Relaxed surfaces of RbScCr2O8 (Pnma)

Miller indices refer to the conventional cell with roughly a = 15.7 Å, b = 5.6 Å, c = 8.6 Å. A slab's termination, or an adsorbate's site, needn't be the most stable one. Unless it was free, the lattice is the bulk crystal's, which may come from another functional.

A (201) slab (16 Cr, 64 O, 8 Rb and 8 Sc atoms), relaxed in r2SCAN with the first 48 atoms held:
96
Lattice="5.6889 0 0 0 22.8394 0 0 0 30.4707" pbc="T T F"
O 1.422 0.773 12.799
O 2.898 15.874 12.825
O 5.635 15.874 12.825
Rb 4.267 6.153 12.852
Sc 1.422 2.851 13.098
O 0.054 21.312 13.118
O 2.791 21.312 13.118
Sc 1.422 14.464 13.277
O 4.267 10.74 13.463
O 1.422 4.861 13.645
Cr 4.267 16.38 13.64
Cr 1.422 22.162 13.563
O 2.907 13.055 13.696
O 5.626 13.055 13.696
O 4.267 17.965 13.718
Cr 4.267 12.252 14.16
O 2.907 2.537 14.534
O 5.626 2.537 14.534
O 1.422 18.592 14.733
O 1.422 7.225 14.783
Rb 1.422 10.044 14.809
Cr 1.422 5.667 15.102
O 4.267 15.725 15.143
O 1.422 22.356 15.138
O 4.267 8.284 15.333
O 1.422 14.914 15.328
Cr 4.267 2.133 15.369
O 4.267 0.575 15.688
O 4.267 12.048 15.737
Rb 4.267 20.595 15.661
O 0.063 5.263 15.937
O 2.782 5.263 15.937
Cr 1.422 18.388 16.31
O 4.267 2.939 16.826
O 1.422 12.674 16.753
Cr 1.422 14.259 16.831
O 0.063 17.584 16.775
O 2.782 17.584 16.775
Cr 4.267 8.478 16.908
O 1.422 19.9 17.008
Sc 4.267 16.175 17.193
Sc 4.267 4.949 17.373
O 2.898 9.328 17.353
O 5.635 9.328 17.353
Rb 1.422 1.647 17.618
O 0.054 14.765 17.646
O 2.791 14.765 17.646
O 4.267 7.027 17.672
O 1.422 21.676 8.062
O 1.422 12.511 9.015
Rb 1.422 3.769 9.223
O 4.267 2.709 9.516
O 1.422 8.482 9.488
Cr 1.422 22.092 9.578
O 1.422 0.855 9.701
O 0.049 21.43 10.342
O 2.795 21.43 10.342
Cr 1.422 12.181 10.545
O 0.062 11.282 10.918
O 2.782 11.282 10.918
O 1.422 6.362 11.003
Cr 1.422 7.985 10.986
Cr 4.267 2.557 11.099
O 1.422 13.605 11.407
O 4.267 0.99 11.59
Sc 4.267 10.052 11.562
Sc 4.267 21.812 11.606
O 2.908 3.312 11.683
O 5.625 3.312 11.683
O 0.018 8.545 11.762
O 2.827 8.545 11.762
Rb 1.422 18.47 12.034
Rb 4.267 12.169 18.437
O 2.862 22.095 18.709
O 5.671 22.095 18.709
O 0.064 4.488 18.788
O 2.781 4.488 18.788
O 1.422 6.809 18.88
Sc 1.422 8.828 18.865
Sc 1.422 20.587 18.909
O 4.267 17.034 19.064
Cr 1.422 5.243 19.372
O 4.267 1.438 19.467
Cr 4.267 22.654 19.485
O 2.907 19.358 19.553
O 5.627 19.358 19.553
Cr 4.267 18.459 19.926
O 2.894 9.209 20.129
O 5.64 9.209 20.129
O 4.267 6.945 20.77
Cr 4.267 8.547 20.893
O 1.422 5.091 20.955
O 4.267 22.157 20.982
Rb 4.267 4.031 21.248
O 4.267 18.128 21.455
O 4.267 8.964 22.408

A (110) slab (24 Cr, 96 O, 12 Rb and 12 Sc atoms), relaxed in r2SCAN with the first 74 atoms held:
144
Lattice="8.3653 0 0 0 16.5557 0 0 0 33.2993" pbc="T T F"
O 8.132 3.556 12.525
O 3.949 12.48 12.761
Sc 6.406 4.679 12.935
Cr 2.979 5.101 13.09
O 1.235 1.396 13.191
O 4.562 5.588 13.268
O 2.948 9.637 13.293
Cr 4.492 13.933 13.292
O 2.055 6.316 13.534
O 3.278 14.892 13.644
O 6.889 11.301 13.777
Rb 0.028 15.237 13.77
O 5.659 2.98 13.895
O 2.707 3.801 14.062
Rb 8.337 8.1 14.187
O 1.476 12.036 14.18
O 5.088 8.445 14.313
O 6.31 0.465 14.422
O 3.803 1.193 14.689
Cr 3.873 9.404 14.664
O 5.418 13.7 14.664
O 7.13 5.385 14.766
Cr 5.386 1.68 14.867
Sc 1.959 2.102 15.021
O 4.416 10.857 15.196
O 0.234 3.225 15.432
Sc 6.142 11.98 15.607
Cr 1.203 12.402 15.761
O 2.948 8.697 15.862
O 7.986 12.888 15.939
O 1.235 0.382 15.964
Cr 8.056 4.678 15.964
O 2.127 13.617 16.206
O 0.905 5.637 16.315
O 5.659 2.046 16.448
Rb 4.155 5.982 16.441
O 6.889 10.281 16.566
O 1.476 11.102 16.733
O 2.707 2.781 16.851
Rb 4.211 15.401 16.858
O 7.46 15.745 16.984
O 6.238 7.765 17.094
Cr 0.309 0.149 17.336
O 7.13 4.445 17.336
O 0.379 8.494 17.36
O 5.418 12.685 17.437
Cr 7.162 8.981 17.538
Sc 2.223 9.402 17.693
O 8.132 1.602 17.867
O 3.949 10.525 18.103
Sc 6.406 2.725 18.278
Cr 2.979 3.146 18.432
O 1.235 15.997 18.534
O 4.562 3.633 18.61
O 2.948 7.682 18.635
Cr 4.492 11.978 18.635
O 2.055 4.362 18.877
O 3.278 12.938 18.986
O 6.889 9.346 19.12
Rb 0.028 13.282 19.112
O 5.659 1.025 19.238
O 2.707 1.846 19.404
Rb 8.337 6.145 19.53
O 1.476 10.081 19.522
O 5.088 6.49 19.656
O 6.31 15.066 19.765
Cr 3.873 7.449 20.007
O 5.418 11.745 20.007
O 3.803 15.794 20.031
O 7.13 3.43 20.108
Cr 5.386 16.281 20.209
Sc 1.959 0.147 20.364
O 4.416 8.902 20.538
O 0.234 1.27 20.775
O 2.663 11.527 7.926
O 6.384 3.521 8.62
O 4.74 10.214 8.699
Rb 7.559 0.644 8.895
O 3.688 3.842 9.033
Cr 3.738 11.393 9.061
O 1.849 14.151 9.121
O 4.601 12.882 9.245
Cr 5.187 3.243 9.629
O 0.483 5.36 9.631
O 7.047 7.382 9.608
O 5.062 1.634 9.766
O 7.628 14.383 9.84
Sc 1.895 4.055 9.857
Sc 5.995 13.446 10.441
Cr 0.911 14.316 10.372
Cr 8.134 6.664 10.506
O 3.006 10.955 10.539
O 1.148 2.3 10.568
Rb 4.163 8.193 10.74
O 0.931 7.682 10.892
O 5.535 3.895 11.118
O 6.695 11.763 11.116
O 1.223 15.747 11.064
O 2.675 4.732 11.509
O 1.165 13.109 11.494
O 7.399 1.16 11.721
Rb 3.664 0.506 11.801
O 7.379 6.134 11.93
Cr 0.276 2.096 12.013
O 5.406 14.606 12.039
O 6.36 9.319 12.102
O 0.396 10.324 12.142
Cr 7.161 10.672 12.279
Sc 2.161 11.38 12.283
Sc 6.204 10.002 21.016
Cr 1.204 10.71 21.02
O 7.969 11.058 21.157
O 2.005 12.063 21.198
Cr 8.09 2.731 21.286
O 2.96 6.776 21.26
O 0.987 15.248 21.369
Rb 4.701 4.32 21.498
O 0.966 3.666 21.578
O 5.691 0.094 21.791
O 7.2 8.273 21.805
O 2.83 0.932 22.182
O 7.143 5.636 22.235
O 1.67 9.62 22.183
O 7.434 13.7 22.407
Rb 4.202 13.189 22.56
O 7.217 2.527 22.732
O 5.359 10.427 22.76
Cr 0.231 14.718 22.793
Cr 7.454 7.066 22.927
Sc 2.37 7.936 22.859
Sc 6.471 0.772 23.443
O 3.303 3.193 23.533
O 0.738 6.999 23.459
Cr 3.178 1.583 23.67
O 1.318 14.001 23.691
O 7.883 16.022 23.668
O 3.764 8.501 24.055
O 6.516 7.231 24.178
Cr 4.627 9.989 24.238
O 4.677 0.985 24.266
Rb 0.806 4.182 24.405
O 3.625 11.168 24.6
O 1.981 1.305 24.679
O 5.703 9.855 25.374

A (110) slab (32 Cr, 128 O, 16 Rb and 16 Sc atoms), relaxed in r2SCAN with the first 74 atoms held:
192
Lattice="8.3653 0 0 0 16.5557 0 0 0 38.6418" pbc="T T F"
O 4.416 10.857 15.196
O 0.234 3.225 15.432
Sc 6.142 11.98 15.607
Cr 1.203 12.402 15.761
O 2.948 8.697 15.862
O 7.986 12.888 15.939
O 1.235 0.382 15.964
Cr 8.056 4.678 15.964
O 2.127 13.617 16.206
O 0.905 5.637 16.315
O 5.659 2.046 16.448
Rb 4.155 5.982 16.441
O 6.889 10.281 16.566
O 1.476 11.102 16.733
O 2.707 2.781 16.851
Rb 4.211 15.401 16.858
O 7.46 15.745 16.984
O 6.238 7.765 17.094
Cr 0.309 0.149 17.336
O 7.13 4.445 17.336
O 0.379 8.494 17.36
O 5.418 12.685 17.437
Cr 7.162 8.981 17.538
Sc 2.223 9.402 17.693
O 8.132 1.602 17.867
O 3.949 10.525 18.103
Sc 6.406 2.725 18.278
Cr 2.979 3.146 18.432
O 1.235 15.997 18.534
O 4.562 3.633 18.61
O 2.948 7.682 18.635
Cr 4.492 11.978 18.635
O 2.055 4.362 18.877
O 3.278 12.938 18.986
O 6.889 9.346 19.12
Rb 0.028 13.282 19.112
O 5.659 1.025 19.238
O 2.707 1.846 19.404
Rb 8.337 6.145 19.53
O 1.476 10.081 19.522
O 5.088 6.49 19.656
O 6.31 15.066 19.765
Cr 3.873 7.449 20.007
O 5.418 11.745 20.007
O 3.803 15.794 20.031
O 7.13 3.43 20.108
Cr 5.386 16.281 20.209
Sc 1.959 0.147 20.364
O 4.416 8.902 20.538
O 0.234 1.27 20.775
Sc 6.142 10.025 20.949
Cr 1.203 10.447 21.104
O 2.948 6.742 21.205
Cr 8.056 2.723 21.306
O 7.986 10.933 21.282
O 1.235 14.983 21.306
O 2.127 11.662 21.548
O 0.905 3.682 21.657
O 5.659 0.091 21.791
Rb 4.155 4.027 21.783
O 6.889 8.326 21.909
O 1.476 9.147 22.076
O 2.707 0.826 22.193
Rb 4.211 13.446 22.201
O 7.46 13.79 22.327
O 6.238 5.81 22.436
O 7.13 2.49 22.678
O 0.379 6.539 22.703
Cr 0.309 14.75 22.678
O 5.418 10.731 22.779
Cr 7.162 7.026 22.881
Sc 2.223 7.447 23.035
O 8.132 16.202 23.21
O 3.949 8.57 23.446
O 2.678 11.564 7.882
O 6.327 3.587 8.57
O 4.715 10.214 8.698
Rb 7.605 0.656 8.847
Cr 3.728 11.414 9.039
O 3.655 3.881 9.085
O 4.622 12.882 9.231
O 1.873 14.133 9.16
Cr 5.165 3.255 9.597
O 0.465 5.335 9.61
O 7.055 7.377 9.57
O 5.058 1.644 9.687
O 7.64 14.397 9.827
Sc 1.922 4.119 10.014
Sc 6.022 13.43 10.429
Cr 0.912 14.323 10.391
Cr 8.143 6.661 10.465
O 2.961 10.992 10.504
O 1.266 2.276 10.576
Rb 4.12 8.226 10.717
O 0.949 7.672 10.841
O 5.536 3.864 11.107
O 6.691 11.731 11.114
O 1.235 15.75 11.08
O 1.121 13.116 11.524
O 2.626 4.979 11.627
O 7.457 1.132 11.661
Rb 3.714 0.507 11.794
O 7.397 6.134 11.9
Cr 0.339 2.052 11.986
O 5.405 14.582 12.012
O 6.356 9.283 12.096
O 0.391 10.298 12.156
Cr 7.152 10.639 12.279
Sc 2.137 11.391 12.265
O 8.21 3.523 12.467
O 3.922 12.492 12.728
Sc 6.432 4.643 12.824
O 1.26 1.386 13.197
Cr 3.044 5.195 13.224
O 4.644 5.583 13.318
O 2.972 9.686 13.263
Cr 4.485 13.917 13.267
O 3.283 14.901 13.609
O 2.232 6.409 13.83
O 6.865 11.265 13.774
Rb 0.096 15.18 13.848
O 5.747 2.931 13.887
O 2.745 3.833 14.09
Rb 8.318 7.981 14.187
O 1.486 12.051 14.187
O 5.065 8.43 14.341
O 6.29 0.406 14.455
O 5.421 13.698 14.62
O 3.799 1.226 14.677
O 7.144 5.342 14.74
Cr 3.86 9.41 14.65
Cr 5.404 1.663 14.865
Sc 1.962 2.121 15.059
Sc 6.403 0.75 23.582
Cr 2.961 1.208 23.777
O 1.221 14.086 23.902
O 4.567 1.646 23.965
O 2.944 5.729 24.022
Cr 4.506 10.017 23.992
O 2.075 2.465 24.187
O 3.3 10.997 24.301
O 6.88 7.376 24.455
Rb 0.047 11.446 24.455
O 5.62 15.595 24.551
Rb 8.27 4.248 24.793
O 6.134 13.018 24.812
O 2.619 16.496 24.755
O 1.501 8.162 24.868
O 5.083 4.527 25.033
O 3.721 13.844 25.324
O 7.106 1.485 25.445
Cr 3.88 5.51 25.375
O 5.394 9.742 25.379
Cr 5.321 14.232 25.418
Sc 1.933 14.784 25.817
O 4.443 6.935 25.914
O 0.156 15.904 26.175
Sc 6.228 8.037 26.377
Cr 1.214 8.789 26.363
O 7.975 9.129 26.485
O 2.009 10.145 26.546
O 2.96 4.845 26.63
Cr 8.026 0.819 26.655
O 0.968 13.293 26.742
Rb 4.651 2.365 26.848
O 0.909 1.739 26.98
O 5.74 14.449 27.015
O 7.244 6.311 27.118
O 1.674 7.696 27.528
O 2.83 15.564 27.535
O 7.131 3.678 27.561
O 7.416 11.755 27.8
Rb 4.246 11.201 27.925
O 7.099 0.595 28.066
O 5.404 8.435 28.137
Sc 2.343 5.998 28.213
Cr 0.223 12.766 28.176
Cr 7.454 5.105 28.251
Sc 6.443 15.309 28.628
O 0.725 5.03 28.815
O 3.307 1.227 28.955
O 7.9 14.093 29.032
Cr 3.2 16.172 29.045
O 1.31 12.05 29.072
O 3.743 6.545 29.411
O 6.493 5.295 29.482
Cr 4.637 8.013 29.603
O 4.71 15.546 29.557
Rb 0.76 2.215 29.795
O 3.651 9.213 29.943
O 2.039 15.841 30.071
O 5.687 7.863 30.76
